Relaxed point defects in Tb2Ir2Ge (C2/c)

Each is one defect in a periodic cell, named by the atoms that it adds and removes. Nearby atoms may have rearranged, and its site needn't be the most stable one. Unless it was free, the lattice is the bulk crystal's, which may come from another functional.

One Tb vacancy (Ge12Ir24Tb23), relaxed in r2SCAN:
59
Lattice="3.1684 -8.1762 7.503 -6.3368 0 -15.006 3.4883 0 -15.0078" pbc="T T T"
Tb -2.551 -0.786 -25.108
Tb -0.892 -3.464 -23.657
Ir -3.298 -1.99 -22.507
Ir -0.977 -0.715 -22.517
Ge -0.081 -4.717 -20.608
Tb -1.723 -1.921 -19.898
Ir -1.859 -4.711 -18.786
Ir 0.806 -6.172 -18.706
Ir 0.781 -0.721 -18.732
Tb -4.286 -0.834 -17.7
Tb 0.668 -3.513 -17.635
Ge -0.974 -6.18 -16.897
Ge -0.956 -0.741 -16.884
Tb -2.612 -3.529 -16.152
Tb 2.301 -6.229 -16.121
Tb 2.407 -0.709 -16.014
Ir -4.973 -2.051 -15.08
Ir -2.684 -0.817 -15.056
Ir -0.119 -4.721 -14.984
Ir 2.186 -3.47 -15.022
Tb -0.239 -7.397 -13.873
Tb -0.232 -1.939 -13.891
Ge 3.063 -1.991 -13.162
Ge 3.056 -7.435 -13.109
Ge -1.856 -4.713 -13.122
Tb 1.432 -4.664 -12.373
Tb -3.58 -1.799 -12.449
Ir -3.618 -4.678 -11.308
Ir 3.924 -3.437 -11.268
Ir 1.299 -1.97 -11.26
Ir -0.959 -0.725 -11.279
Ir 1.278 -7.446 -11.224
Ir -0.99 -6.196 -11.234
Tb 3.769 -6.237 -10.076
Tb -1.139 -3.514 -10.139
Ge -2.775 -6.158 -9.413
Ge 2.179 -3.468 -9.41
Ge -2.731 -0.709 -9.409
Tb 0.553 -0.77 -8.628
Tb 0.333 -6.303 -8.472
Ir 0.456 -3.475 -7.572
Ir 3.062 -7.466 -7.487
Ir 5.357 -6.068 -7.539
Ir -1.988 -4.648 -7.532
Tb 2.94 -4.697 -6.422
Tb -1.958 -1.94 -6.404
Ge 1.292 -7.446 -5.647
Ge 1.259 -2.009 -5.646
Tb 4.773 -7.38 -4.975
Tb -0.382 -4.713 -4.993
Ir 2.183 -3.49 -3.788
Ir -0.442 -7.412 -3.733
Ir -0.458 -2.008 -3.737
Tb 2.06 -6.261 -2.692
Ge 0.434 -3.514 -1.908
Ir 1.325 -7.45 -0.004
Ir 3.609 -6.188 -0.014
Tb 1.201 -4.647 1.099
Tb 2.823 -7.371 2.64
